Relaxed point defects in SrHfGeO5 (C2/c)

Each is one defect in a periodic cell, named by the atoms that it adds and removes. Nearby atoms may have rearranged, and its site needn't be the most stable one. Unless it was free, the lattice is the bulk crystal's, which may come from another functional.

Sb in place of one Hf atom (Ge24Hf23O120SbSr24, atomic moments summing to 0.9 μB), relaxed in r2SCAN:
192
Lattice="0.9551 0 13.7818 9.9788 -9.3149 -6.8696 9.9788 9.3149 -6.8696" pbc="T T T"
O 19.248 0.689 -11.993
O 16.541 0.603 -10.902
Hf 18.45 -0.01 -10.284
O 15.339 -2.712 -9.537
O 14.22 -5.327 -8.581
Ge 14.222 -1.701 -8.591
O 17.705 -0.676 -8.574
Sr 14.215 1.586 -8.58
O 14.219 3.987 -8.581
O 13.106 -2.705 -7.639
O 16.585 1.943 -7.63
O 11.556 -5.248 -7.466
O 15.033 -0.602 -7.455
O 11.544 4.046 -7.455
Hf 13.473 -4.646 -6.862
Hf 9.978 0 -6.87
Hf 16.949 0.002 -6.852
Hf 13.465 4.656 -6.859
O 15.396 -4.042 -6.271
O 11.9 0.608 -6.274
O 18.871 0.606 -6.262
O 10.346 -1.942 -6.097
O 17.317 -1.938 -6.077
O 13.831 2.714 -6.085
O 10.378 7.315 -6.105
Ge 9.227 -2.947 -5.151
Sr 9.219 -6.22 -5.143
O 12.714 -3.977 -5.142
Ge 16.201 -2.948 -5.13
Sr 12.714 -1.581 -5.142
O 9.225 0.669 -5.148
O 16.196 0.672 -5.134
Ge 12.713 1.705 -5.139
Sr 9.22 3.067 -5.146
Sr 16.199 3.074 -5.131
O 12.714 5.33 -5.138
Ge 9.228 6.345 -5.148
O 11.595 -6.597 -4.207
O 8.109 -1.942 -4.201
O 15.079 -1.943 -4.185
O 11.594 2.714 -4.193
O 8.122 7.377 -4.21
O 10.039 -4.047 -4.018
O 6.549 0.601 -4.017
O 13.524 0.604 -4.006
O 10.027 5.248 -4.001
Hf 4.989 -4.657 -3.435
Hf 11.962 -4.655 -3.425
Hf 8.473 0 -3.426
Hf 15.446 -0.003 -3.412
Hf 4.989 4.657 -3.435
Hf 11.957 4.657 -3.418
O 6.914 -5.264 -2.845
O 13.88 -5.265 -2.829
O 10.397 -0.604 -2.835
O 17.371 -0.612 -2.828
O 6.912 4.054 -2.84
O 13.882 4.052 -2.827
O 10.393 8.706 -2.825
O 8.839 -7.376 -2.655
O 5.355 -2.713 -2.665
O 8.839 1.944 -2.653
O 12.323 -2.714 -2.648
O 15.81 1.941 -2.639
O 12.323 6.6 -2.644
Sr 11.21 -7.732 -1.708
Ge 7.722 -6.364 -1.709
O 11.206 -5.33 -1.706
Sr 7.722 -3.074 -1.705
Sr 14.684 -3.079 -1.69
Ge 4.239 -1.706 -1.715
Ge 11.206 -1.704 -1.701
Ge 18.165 -1.716 -1.681
O 7.727 -0.674 -1.704
O 14.696 -0.674 -1.691
Sr 4.217 1.586 -1.682
Sr 11.207 1.585 -1.697
Sr 18.169 1.582 -1.68
Ge 7.721 2.952 -1.707
Ge 14.692 2.952 -1.694
O 11.212 3.986 -1.694
Sr 7.72 6.237 -1.699
Ge 11.206 7.607 -1.694
O 3.122 -2.716 -0.769
O 10.09 -2.715 -0.756
O 17.041 -2.742 -0.757
O 6.604 1.943 -0.76
O 13.576 1.942 -0.747
O 10.089 6.599 -0.747
O 8.534 -5.264 -0.576
O 5.054 -0.61 -0.582
O 12.019 -0.607 -0.567
O 8.534 4.05 -0.572
O 15.504 4.051 -0.561
O 18.909 -0.611 -0.493
Hf 10.456 -4.657 0.017
Sb 0 0 0
Hf 6.972 0.001 0.014
Hf 13.94 0 0.029
Hf 10.456 4.657 0.025
O 2.003 0.611 0.536
O 5.408 -4.051 0.603
O 12.378 -4.05 0.615
O 8.894 0.607 0.61
O 15.858 0.61 0.625
O 12.378 5.265 0.618
O 10.823 -6.599 0.789
O 7.336 -1.942 0.789
O 14.308 -1.943 0.803
O 3.871 2.742 0.799
O 10.822 2.715 0.798
O 17.79 2.716 0.811
Ge 9.706 -7.607 1.737
Sr 13.192 -6.237 1.742
O 9.7 -3.986 1.736
Ge 6.22 -2.951 1.737
Ge 13.191 -2.952 1.75
Sr 2.743 -1.581 1.722
Sr 9.705 -1.585 1.74
Sr 16.695 -1.585 1.725
O 6.216 0.675 1.733
O 13.185 0.675 1.747
Ge 2.748 1.716 1.724
Ge 9.706 1.705 1.744
Sr 6.228 3.079 1.733
Sr 13.19 3.075 1.748
O 9.706 5.33 1.748
Ge 16.673 1.706 1.758
Ge 13.189 6.364 1.751
Sr 9.702 7.732 1.75
O 8.59 -6.6 2.687
O 5.102 -1.94 2.681
O 12.073 -1.943 2.696
O 8.589 2.714 2.691
O 15.557 2.713 2.708
O 12.074 7.376 2.697
O 10.519 -8.706 2.868
O 7.03 -4.051 2.87
O 14 -4.054 2.882
O 3.541 0.613 2.87
O 10.515 0.604 2.877
O 7.032 5.265 2.871
O 13.998 5.264 2.888
Hf 8.955 -4.657 3.461
Hf 5.466 0.003 3.454
Hf 12.439 0 3.468
Hf 8.95 4.655 3.467
O 10.885 -5.247 4.044
O 7.388 -0.604 4.048
O 14.363 -0.601 4.06
O 10.873 4.047 4.06
O 9.318 -2.713 4.235
O 5.833 1.943 4.228
O 12.803 1.942 4.244
O 9.317 6.597 4.249
O 12.79 -7.377 4.253
Ge 11.684 -6.345 5.19
O 8.198 -5.329 5.181
Sr 4.713 -3.073 5.173
Sr 11.692 -3.067 5.189
Ge 8.199 -1.704 5.181
O 4.716 -0.672 5.177
O 11.687 -0.668 5.191
Sr 8.198 1.581 5.185
Ge 4.711 2.948 5.172
Ge 11.685 2.947 5.193
O 8.198 3.978 5.184
Sr 11.693 6.221 5.185
O 10.534 -7.315 6.148
O 7.081 -2.713 6.128
O 3.595 1.938 6.119
O 10.566 1.942 6.14
O 2.041 -0.606 6.305
O 9.012 -0.607 6.317
O 5.516 4.043 6.313
Hf 7.447 -4.656 6.902
Hf 3.963 -0.002 6.894
Hf 7.439 4.646 6.904
O 9.368 -4.045 7.498
O 5.879 0.602 7.498
O 9.356 5.248 7.509
O 4.327 -1.943 7.673
O 7.806 2.705 7.682
O 6.693 -3.987 8.624
Sr 6.697 -1.586 8.623
O 3.207 0.676 8.616
Ge 6.69 1.701 8.634
O 6.692 5.327 8.624
O 5.573 2.712 9.58
Hf 2.461 0.01 10.327
O 4.371 -0.603 10.944
O 1.665 -0.689 12.036

Sb in place of one Hf atom (Ge10Hf9O50SbSr10, charge +1), loosely relaxed in HSE06:
80
Lattice="6.4934 4.6574 -6.8767 7.4484 4.6574 6.9051 10.4563 -4.6574 0.0213" pbc="T T T"
O 16.238 0.626 -5.214
Ge 12.718 1.711 -5.156
Sr 9.253 3.042 -5.156
O 4.629 2.733 -4.236
O 11.613 2.713 -4.195
O 13.565 0.611 -4.057
O 10.029 5.245 -4.074
Hf 8.477 0.001 -3.43
Hf 15.444 -0.011 -3.407
Hf 11.956 4.654 -3.427
O 10.377 -0.644 -2.788
O 13.875 4.045 -2.83
O 6.901 4.057 -2.831
O 8.84 1.945 -2.66
O 15.804 1.934 -2.68
O 12.336 6.603 -2.633
Ge 11.221 -1.73 -1.681
O 7.716 -0.655 -1.709
O 14.693 -0.673 -1.719
Sr 4.263 1.577 -1.735
Sr 11.195 1.589 -1.683
Sr 18.197 1.596 -1.687
Ge 14.692 2.94 -1.714
Ge 7.736 2.962 -1.713
Ge 21.704 2.966 -1.663
O 11.207 3.993 -1.698
O 18.19 3.978 -1.692
Sr 14.726 6.22 -1.732
O 13.591 1.92 -0.769
O 6.625 1.957 -0.761
O 10.112 -2.785 -0.722
O 10.14 6.637 -0.718
O 17.067 6.59 -0.736
O 5.058 -0.605 -0.592
O 12.014 -0.622 -0.563
O 15.517 4.039 -0.599
O 8.557 4.072 -0.602
O 22.541 4.099 -0.535
Sb 0.003 0 0.002
Hf 6.972 0.015 0.017
Hf 13.938 -0.012 0.03
Hf 17.431 4.643 0.027
Hf 10.467 4.67 0.017
O 1.866 0.559 0.577
O 8.887 0.618 0.646
O 15.847 0.586 0.648
O 12.39 5.279 0.609
O 19.345 5.262 0.639
O 14.265 -1.979 0.763
O 7.337 -1.931 0.782
O 10.813 2.738 0.817
O 17.78 2.701 0.807
O 14.292 7.44 0.766
O 6.215 0.679 1.738
O 13.196 0.665 1.743
Ge 2.698 1.691 1.707
Sr 6.208 3.062 1.732
Sr 13.21 3.07 1.73
Ge 13.184 6.387 1.726
Sr 9.681 -1.566 1.778
Ge 9.712 1.718 1.761
Ge 16.669 1.696 1.759
Sr 20.144 3.079 1.78
O 9.71 5.331 1.764
O 16.69 5.313 1.755
O 12.069 -1.945 2.679
O 8.599 2.722 2.727
O 15.566 2.712 2.707
O 14.027 5.301 2.833
O 10.528 0.612 2.877
O 17.503 0.601 2.878
Hf 12.448 0.004 3.475
Hf 8.961 4.668 3.451
O 14.375 -0.586 4.118
O 10.838 4.046 4.103
O 12.79 1.945 4.24
O 19.775 1.924 4.282
Sr 15.145 1.616 5.202
Ge 11.686 2.947 5.202
O 8.165 4.033 5.261

Sb in place of one Hf atom (Ge10Hf9O50SbSr10, atomic moments summing to 0.9 μB), loosely relaxed in HSE06:
80
Lattice="6.4934 4.6574 -6.8767 7.4484 4.6574 6.9051 10.4563 -4.6574 0.0213" pbc="T T T"
Sr 9.234 3.07 -5.163
O 16.246 0.683 -5.117
Ge 12.715 1.703 -5.141
O 4.641 2.717 -4.219
O 11.607 2.716 -4.196
O 13.54 0.596 -4.034
O 10.043 5.266 -4.019
Hf 8.477 0 -3.43
Hf 15.446 -0.016 -3.408
Hf 11.96 4.659 -3.422
O 10.402 -0.587 -2.834
O 6.903 4.047 -2.825
O 13.881 4.052 -2.822
O 8.832 1.942 -2.658
O 15.799 1.936 -2.646
O 12.321 6.598 -2.635
Ge 11.213 -1.686 -1.708
O 7.732 -0.67 -1.704
O 14.709 -0.679 -1.689
Sr 4.209 1.58 -1.662
Sr 11.213 1.59 -1.704
Sr 18.174 1.579 -1.693
Ge 7.72 2.946 -1.709
Ge 21.655 2.946 -1.679
Ge 14.696 2.953 -1.7
O 11.218 3.979 -1.7
O 18.19 3.979 -1.689
Sr 14.706 6.236 -1.702
O 6.611 1.936 -0.762
O 10.083 6.572 -0.781
O 10.074 -2.659 -0.748
O 13.589 1.947 -0.75
O 17.073 6.596 -0.75
O 5.064 -0.615 -0.593
O 12.05 -0.589 -0.599
O 8.54 4.042 -0.588
O 15.521 4.051 -0.586
O 22.4 4.047 -0.498
Sb 0.003 0.001 -0.001
Hf 6.974 -0.001 0.014
Hf 13.952 0.01 0.031
Hf 10.453 4.647 0.014
Hf 17.43 4.658 0.031
O 2.004 0.611 0.543
O 8.884 0.606 0.632
O 15.864 0.616 0.635
O 12.354 5.248 0.645
O 19.339 5.273 0.64
O 7.331 -1.939 0.795
O 14.321 -1.915 0.827
O 10.815 2.71 0.796
O 17.793 2.722 0.808
O 14.33 7.318 0.793
Sr 9.699 -1.581 1.748
O 6.215 0.678 1.735
O 13.186 0.678 1.745
Ge 2.749 1.711 1.725
Ge 9.708 1.705 1.746
Sr 6.23 3.078 1.739
Sr 13.191 3.07 1.75
Sr 20.196 3.078 1.707
O 9.696 5.336 1.735
O 16.672 5.328 1.75
Ge 16.684 1.712 1.755
Ge 13.191 6.344 1.753
O 12.083 -1.94 2.681
O 8.604 2.722 2.692
O 15.571 2.715 2.704
O 10.523 0.605 2.868
O 17.501 0.611 2.872
O 14.002 5.246 2.879
Hf 12.444 -0.002 3.468
Hf 8.958 4.674 3.453
O 14.362 -0.608 4.064
O 10.863 4.062 4.08
O 12.797 1.942 4.241
O 19.763 1.941 4.264
Sr 15.169 1.588 5.209
Ge 11.689 2.954 5.187
O 8.157 3.975 5.163

Sb in place of one Hf atom (Ge10Hf9O50SbSr10, charge -1), loosely relaxed in HSE06:
80
Lattice="6.4934 4.6574 -6.8767 7.4484 4.6574 6.9051 10.4563 -4.6574 0.0213" pbc="T T T"
Sr 9.231 3.065 -5.166
Ge 12.711 1.705 -5.122
O 16.399 0.709 -4.979
O 4.664 2.713 -4.213
O 11.613 2.713 -4.167
O 13.563 0.577 -4.059
O 10.047 5.26 -4.028
Hf 8.482 -0.008 -3.417
Hf 15.46 -0.029 -3.412
Hf 11.956 4.671 -3.405
O 10.419 -0.533 -2.848
O 6.922 4.03 -2.794
O 13.87 4.073 -2.8
O 8.831 1.924 -2.63
O 15.771 1.944 -2.622
O 12.296 6.604 -2.607
Ge 11.226 -1.63 -1.717
O 7.698 -0.69 -1.707
Sr 11.224 1.594 -1.7
Ge 7.704 2.912 -1.684
Ge 21.526 2.895 -1.694
Ge 14.687 2.972 -1.683
O 11.219 3.959 -1.697
O 18.232 3.958 -1.659
O 14.784 -0.67 -1.639
Sr 18.074 1.549 -1.616
Sr 4.178 1.591 -1.619
Sr 14.683 6.255 -1.645
O 9.958 6.425 -0.907
O 6.583 1.9 -0.756
O 17.083 6.584 -0.774
O 10.059 -2.462 -0.71
O 13.593 1.975 -0.713
O 5.037 -0.625 -0.568
O 12.118 -0.532 -0.648
O 15.537 4.064 -0.585
O 8.509 3.973 -0.522
O 22.009 3.928 -0.373
Sb 10.483 -4.633 0.03
Hf 6.962 -0.02 0.017
Hf 13.98 0.038 0.043
Hf 10.427 4.609 0.017
Hf 17.433 4.669 0.039
O 2.021 0.625 0.544
O 8.868 0.596 0.63
O 12.341 5.245 0.644
O 15.91 0.628 0.656
O 19.311 5.312 0.652
O 7.332 -1.948 0.813
O 14.316 -1.904 0.843
O 10.814 2.678 0.791
O 17.813 2.733 0.837
O 14.371 7.269 0.818
Sr 20.328 3.1 1.503
Sr 9.705 -1.591 1.744
O 6.213 0.671 1.745
Ge 2.742 1.72 1.74
Ge 9.69 1.693 1.746
O 9.731 5.367 1.717
O 13.198 0.684 1.762
Ge 16.72 1.717 1.794
Sr 6.227 3.075 1.768
Sr 13.142 3.071 1.831
O 16.659 5.327 1.753
Ge 13.204 6.329 1.754
O 12.073 -1.933 2.685
O 8.596 2.732 2.666
O 15.587 2.705 2.728
O 10.525 0.602 2.864
O 17.518 0.601 2.917
O 14.007 5.224 2.88
Hf 12.444 -0.018 3.476
Hf 9.004 4.683 3.458
O 14.369 -0.641 3.977
O 10.984 4.063 3.985
O 12.821 1.915 4.27
O 19.764 1.95 4.291
Ge 11.697 2.954 5.172
O 8.455 3.924 5.176
Sr 15.19 1.546 5.261

Nb in place of one Hf atom (Ge10Hf9NbO50Sr10, charge -1, atomic moments summing to 1.8 μB), relaxed in r2SCAN:
80
Lattice="6.4934 4.6574 -6.8767 7.4484 4.6574 6.9051 10.4563 -4.6574 0.0213" pbc="T T T"
Sr 9.158 3.119 -5.204
O 16.276 0.685 -5.065
Ge 12.703 1.704 -5.139
O 4.626 2.702 -4.197
O 11.58 2.717 -4.206
O 13.511 0.591 -4.014
O 10.028 5.272 -4.021
Hf 8.478 0 -3.43
Hf 15.447 -0.013 -3.427
Hf 11.938 4.663 -3.43
O 10.404 -0.583 -2.832
O 6.919 4.035 -2.843
O 13.867 4.066 -2.822
O 8.835 1.931 -2.643
O 15.795 1.948 -2.639
O 12.312 6.589 -2.645
Ge 11.229 -1.683 -1.7
O 7.728 -0.693 -1.708
O 14.733 -0.672 -1.67
Sr 11.221 1.584 -1.722
Sr 18.153 1.571 -1.699
Ge 7.703 2.929 -1.706
Ge 21.645 2.925 -1.656
Ge 14.691 2.969 -1.697
O 11.192 3.973 -1.713
O 18.187 3.984 -1.684
Sr 14.669 6.258 -1.672
Sr 4.16 1.585 -1.6
O 6.588 1.916 -0.762
O 10.036 6.531 -0.81
O 17.059 6.608 -0.758
O 10.095 -2.633 -0.731
O 13.579 1.968 -0.737
O 5.059 -0.622 -0.569
O 12.071 -0.571 -0.592
O 8.504 4.016 -0.555
O 15.51 4.063 -0.562
O 22.327 3.966 -0.406
Nb 0.003 0 -0.002
Hf 6.977 -0.016 0.011
Hf 13.976 0.031 0.03
Hf 10.428 4.627 0.016
Hf 17.428 4.674 0.034
O 2.078 0.693 0.452
O 8.894 0.594 0.609
O 15.9 0.641 0.601
O 12.333 5.228 0.637
O 19.346 5.28 0.615
O 7.345 -1.95 0.804
O 10.825 2.69 0.783
O 17.816 2.742 0.807
O 14.309 7.291 0.777
O 14.368 -1.872 0.856
Sr 20.242 3.072 1.649
Sr 9.735 -1.6 1.718
O 6.216 0.673 1.729
Ge 2.759 1.733 1.702
Ge 9.713 1.688 1.743
Sr 6.252 3.087 1.743
O 9.671 5.329 1.716
Ge 13.175 6.341 1.745
O 13.211 0.685 1.758
Ge 16.701 1.729 1.751
Sr 13.183 3.074 1.768
O 16.677 5.351 1.754
O 12.091 -1.931 2.691
O 8.609 2.709 2.685
O 15.569 2.727 2.689
O 10.537 0.592 2.868
O 17.485 0.622 2.889
O 14.001 5.24 2.877
Hf 12.466 -0.005 3.476
Hf 8.956 4.67 3.473
O 14.376 -0.614 4.068
O 10.893 4.067 4.06
O 19.778 1.955 4.243
O 12.824 1.941 4.252
O 8.128 3.972 5.111
Sr 15.247 1.539 5.249
Ge 11.701 2.953 5.185

Nb in place of one Hf atom (Ge10Hf9NbO50Sr10, atomic moments summing to 0.9 μB), loosely relaxed in r2SCAN:
80
Lattice="6.4934 4.6574 -6.8767 7.4484 4.6574 6.9051 10.4563 -4.6574 0.0213" pbc="T T T"
Sr 9.195 3.096 -5.162
O 16.268 0.643 -5.139
Ge 12.714 1.709 -5.145
O 4.624 2.708 -4.199
O 11.599 2.712 -4.193
O 13.554 0.604 -4.036
O 10.046 5.274 -4.018
Hf 8.479 0.001 -3.427
Hf 15.447 -0.016 -3.403
Hf 11.956 4.661 -3.427
O 10.409 -0.594 -2.843
O 6.915 4.05 -2.843
O 13.88 4.064 -2.826
O 8.84 1.943 -2.652
O 15.807 1.944 -2.664
O 12.324 6.598 -2.641
Ge 11.225 -1.688 -1.702
O 7.739 -0.676 -1.702
O 14.717 -0.67 -1.69
Sr 4.226 1.579 -1.681
Sr 11.21 1.587 -1.705
Sr 18.174 1.582 -1.689
Ge 7.72 2.948 -1.706
Ge 21.655 2.939 -1.667
Ge 14.699 2.959 -1.707
O 11.201 3.984 -1.703
O 18.184 3.985 -1.682
Sr 14.682 6.248 -1.677
O 10.095 -2.671 -0.751
O 6.605 1.937 -0.761
O 13.588 1.95 -0.752
O 10.072 6.576 -0.761
O 17.059 6.604 -0.739
O 5.062 -0.612 -0.577
O 12.046 -0.58 -0.58
O 8.524 4.043 -0.563
O 15.512 4.054 -0.571
O 22.416 4.027 -0.499
Nb 0.003 0 0.001
Hf 6.979 -0.003 0.014
Hf 13.956 0.016 0.034
Hf 10.449 4.645 0.016
Hf 17.427 4.664 0.038
O 1.986 0.63 0.555
O 8.894 0.607 0.622
O 15.88 0.618 0.615
O 12.36 5.24 0.63
O 19.346 5.272 0.628
O 7.347 -1.943 0.791
O 14.332 -1.918 0.809
O 10.819 2.711 0.802
O 17.802 2.724 0.811
O 14.313 7.331 0.803
Sr 9.727 -1.587 1.721
O 6.221 0.676 1.733
Ge 2.75 1.72 1.719
Sr 6.231 3.079 1.738
Sr 13.199 3.073 1.749
Sr 20.183 3.082 1.731
O 9.691 5.33 1.742
O 13.202 0.675 1.753
Ge 9.709 1.702 1.757
Ge 16.685 1.714 1.756
O 16.668 5.336 1.754
Ge 13.181 6.348 1.752
O 12.082 -1.937 2.692
O 8.6 2.717 2.714
O 15.565 2.716 2.703
O 10.525 0.597 2.879
O 17.492 0.611 2.89
O 13.997 5.254 2.892
Hf 12.45 -0.001 3.478
Hf 8.958 4.677 3.454
O 14.36 -0.613 4.071
O 10.849 4.056 4.092
O 12.806 1.949 4.243
O 19.783 1.952 4.251
Sr 15.21 1.565 5.219
Ge 11.692 2.951 5.198
O 8.13 4.018 5.187

Nb in place of one Hf atom (Ge24Hf23NbO120Sr24, charge +1), relaxed in r2SCAN:
192
Lattice="0.9551 0 13.7818 9.9788 -9.3149 -6.8696 9.9788 9.3149 -6.8696" pbc="T T T"
O 19.215 0.626 -12.076
O 16.559 0.614 -10.913
Hf 18.439 -0.012 -10.268
O 15.335 -2.718 -9.525
O 14.211 -5.334 -8.586
Ge 14.214 -1.708 -8.582
O 17.705 -0.676 -8.579
Sr 14.209 1.583 -8.579
O 14.218 3.985 -8.582
O 13.099 -2.722 -7.636
O 16.59 1.934 -7.64
O 15.033 -0.609 -7.451
O 11.542 4.061 -7.466
O 11.529 -5.279 -7.441
Hf 13.463 -4.662 -6.863
Hf 9.979 0 -6.87
Hf 13.467 4.651 -6.861
Nb 9.978 9.312 -6.869
Hf 16.943 0.002 -6.842
O 15.383 -4.058 -6.262
O 11.902 0.604 -6.274
O 18.873 0.602 -6.255
O 10.343 -1.944 -6.097
O 17.311 -1.943 -6.079
O 13.829 2.713 -6.087
O 10.318 7.414 -6.107
Sr 9.232 3.074 -5.152
Sr 9.208 -6.23 -5.128
O 12.707 -3.995 -5.144
Ge 9.227 -2.951 -5.148
Ge 16.195 -2.954 -5.13
Sr 12.706 -1.588 -5.14
O 9.224 0.673 -5.149
O 16.202 0.672 -5.129
Ge 12.711 1.703 -5.14
Sr 16.2 3.074 -5.136
O 12.702 5.332 -5.149
Ge 9.212 6.365 -5.146
O 11.572 -6.612 -4.198
O 8.109 -1.944 -4.202
O 15.083 -1.94 -4.183
O 11.597 2.717 -4.194
O 8.104 7.386 -4.211
O 10.033 -4.059 -4.017
O 6.547 0.607 -4.02
O 13.525 0.605 -4.006
O 10.042 5.283 -4.023
Hf 4.989 -4.657 -3.435
Hf 11.956 -4.655 -3.418
Hf 8.475 -0.001 -3.428
Hf 15.439 0.002 -3.408
Hf 4.989 4.657 -3.435
Hf 11.966 4.657 -3.421
O 6.917 -5.267 -2.853
O 13.878 -5.267 -2.831
O 10.394 -0.607 -2.831
O 17.383 -0.589 -2.8
O 6.91 4.049 -2.836
O 13.883 4.055 -2.827
O 10.388 8.714 -2.842
O 8.835 -7.38 -2.676
O 5.352 -2.714 -2.659
O 8.842 1.943 -2.656
O 12.325 6.608 -2.657
O 12.322 -2.719 -2.646
O 15.811 1.944 -2.639
Sr 11.204 -7.729 -1.686
Ge 7.722 -6.364 -1.716
O 11.207 -5.335 -1.7
Sr 7.724 -3.075 -1.709
Sr 14.694 -3.068 -1.69
Ge 4.24 -1.709 -1.707
Ge 11.205 -1.706 -1.698
Ge 18.19 -1.708 -1.694
O 7.715 -0.674 -1.709
O 14.701 -0.672 -1.688
Sr 4.269 1.58 -1.743
Sr 11.205 1.584 -1.699
Sr 18.164 1.597 -1.685
Ge 7.727 2.949 -1.706
Ge 14.692 2.953 -1.693
O 11.206 3.991 -1.703
Sr 7.712 6.227 -1.686
Ge 11.208 7.611 -1.706
O 3.112 -2.711 -0.763
O 10.091 -2.719 -0.752
O 6.609 1.941 -0.759
O 10.088 6.605 -0.76
O 17.082 -2.687 -0.718
O 13.575 1.945 -0.746
O 8.537 -5.273 -0.58
O 5.042 -0.603 -0.575
O 12.02 -0.606 -0.568
O 19.05 -0.6 -0.561
O 8.535 4.051 -0.57
O 15.508 4.051 -0.561
Hf 10.455 -4.659 0.022
Hf 6.975 -0.003 0.015
Hf 13.937 0.003 0.027
Hf 10.457 4.659 0.021
O 5.404 -4.051 0.604
O 12.378 -4.052 0.613
O 1.864 0.598 0.602
O 8.893 0.606 0.61
O 15.871 0.603 0.618
O 12.375 5.273 0.623
O 10.825 -6.605 0.803
O 7.337 -1.945 0.788
O 14.303 -1.942 0.801
O 3.831 2.687 0.761
O 10.822 2.719 0.794
O 17.801 2.711 0.805
Ge 9.705 -7.612 1.749
Sr 13.2 -6.227 1.73
O 9.707 -3.992 1.746
Ge 6.221 -2.953 1.736
Ge 13.185 -2.949 1.748
Sr 2.749 -1.597 1.727
Sr 9.707 -1.585 1.741
O 6.212 0.672 1.731
Ge 2.722 1.707 1.735
Ge 9.707 1.706 1.741
Ge 16.673 1.709 1.749
Sr 6.218 3.068 1.733
O 9.706 5.334 1.742
Sr 9.709 7.729 1.728
Sr 16.643 -1.581 1.787
O 13.197 0.673 1.752
Sr 13.189 3.075 1.752
Ge 13.191 6.364 1.758
O 8.587 -6.609 2.7
O 5.101 -1.945 2.681
O 12.071 -1.943 2.699
O 8.59 2.718 2.688
O 15.561 2.714 2.702
O 12.078 7.379 2.719
O 3.53 0.588 2.842
O 10.524 -8.714 2.885
O 7.03 -4.055 2.869
O 14.002 -4.05 2.879
O 10.518 0.607 2.874
O 7.035 5.267 2.874
O 13.994 5.267 2.897
Hf 8.947 -4.658 3.464
Hf 5.473 -0.002 3.45
Hf 12.438 0 3.47
Hf 8.956 4.654 3.46
O 7.387 -0.606 4.048
O 10.869 -5.285 4.067
O 14.365 -0.608 4.063
O 10.879 4.058 4.058
O 9.316 -2.718 4.236
O 5.829 1.94 4.226
O 12.803 1.943 4.244
O 9.341 6.611 4.24
O 12.808 -7.387 4.253
Ge 11.699 -6.368 5.19
O 8.209 -5.332 5.191
Sr 4.713 -3.074 5.178
Sr 11.681 -3.075 5.194
Ge 8.201 -1.704 5.182
O 4.71 -0.672 5.171
O 11.689 -0.673 5.192
Sr 8.206 1.587 5.182
Ge 11.686 2.95 5.191
Ge 4.717 2.954 5.172
O 8.205 3.995 5.187
Sr 11.708 6.229 5.165
O 7.083 -2.714 6.129
O 3.601 1.942 6.122
O 10.569 1.944 6.139
O 10.593 -7.415 6.151
O 2.039 -0.603 6.298
O 9.01 -0.604 6.316
O 5.53 4.057 6.304
Hf 7.445 -4.652 6.904
Hf 3.97 -0.002 6.884
Hf 7.449 4.661 6.906
O 9.37 -4.061 7.508
O 5.879 0.609 7.494
O 9.382 5.277 7.485
O 4.322 -1.934 7.682
O 7.813 2.722 7.679
O 6.693 -3.986 8.625
Sr 6.703 -1.584 8.621
O 3.208 0.676 8.621
Ge 6.698 1.708 8.624
O 6.701 5.334 8.629
O 5.577 2.717 9.568
Hf 2.473 0.012 10.31
O 4.354 -0.614 10.955
O 1.701 -0.627 12.12

Nb in place of one Hf atom (Ge10Hf9NbO50Sr10, charge +1), loosely relaxed in HSE06:
80
Lattice="6.4934 4.6574 -6.8767 7.4484 4.6574 6.9051 10.4563 -4.6574 0.0213" pbc="T T T"
O 16.216 0.622 -5.208
Ge 12.718 1.707 -5.157
Sr 9.247 3.051 -5.147
O 4.629 2.728 -4.224
O 11.615 2.712 -4.198
O 13.566 0.606 -4.059
O 10.04 5.246 -4.055
Hf 8.479 0 -3.429
Hf 15.437 -0.011 -3.389
Hf 11.967 4.651 -3.432
O 10.39 -0.627 -2.812
O 6.9 4.057 -2.839
O 13.879 4.051 -2.825
O 8.837 1.949 -2.664
O 15.802 1.936 -2.668
O 12.33 6.605 -2.645
Ge 11.222 -1.714 -1.698
O 7.733 -0.666 -1.706
O 14.689 -0.676 -1.704
Sr 4.264 1.58 -1.726
Sr 11.198 1.587 -1.687
Sr 18.179 1.591 -1.674
Ge 14.694 2.947 -1.708
Ge 7.732 2.963 -1.718
Ge 21.681 2.957 -1.683
O 11.217 3.991 -1.701
O 18.183 3.98 -1.687
Sr 14.714 6.228 -1.721
O 13.592 1.927 -0.763
O 6.628 1.95 -0.766
O 10.126 -2.767 -0.738
O 10.126 6.626 -0.733
O 17.064 6.598 -0.734
O 5.061 -0.604 -0.591
O 12.017 -0.62 -0.568
O 15.515 4.047 -0.592
O 8.555 4.066 -0.603
O 22.557 4.064 -0.57
Hf 6.978 0.008 0.014
Hf 13.936 -0.004 0.036
Hf 17.426 4.649 0.033
Hf 10.467 4.662 0.01
O 1.849 0.594 0.615
O 8.89 0.612 0.636
O 12.385 5.275 0.615
O 19.343 5.261 0.638
O 15.847 0.591 0.651
O 14.277 -1.967 0.78
O 7.34 -1.942 0.778
O 10.812 2.731 0.809
O 17.775 2.706 0.812
O 14.276 7.426 0.785
O 6.222 0.678 1.733
O 13.186 0.668 1.747
Ge 2.722 1.7 1.73
Sr 6.225 3.065 1.719
Sr 13.205 3.07 1.733
Ge 13.182 6.37 1.744
Sr 9.694 -1.57 1.758
Ge 9.71 1.711 1.753
Ge 16.672 1.694 1.765
Sr 20.134 3.08 1.778
O 9.715 5.335 1.75
O 16.671 5.324 1.752
O 12.073 -1.947 2.692
O 8.602 2.722 2.715
O 15.567 2.709 2.711
O 10.522 0.607 2.872
O 17.505 0.599 2.884
O 14.017 5.284 2.857
Hf 8.968 4.669 3.436
Hf 12.436 0.007 3.477
O 14.363 -0.587 4.103
O 10.842 4.052 4.102
O 12.789 1.946 4.244
O 19.775 1.93 4.269
Sr 15.159 1.609 5.191
Ge 11.687 2.951 5.202
O 8.195 4.036 5.255
Nb 7.451 4.655 6.902
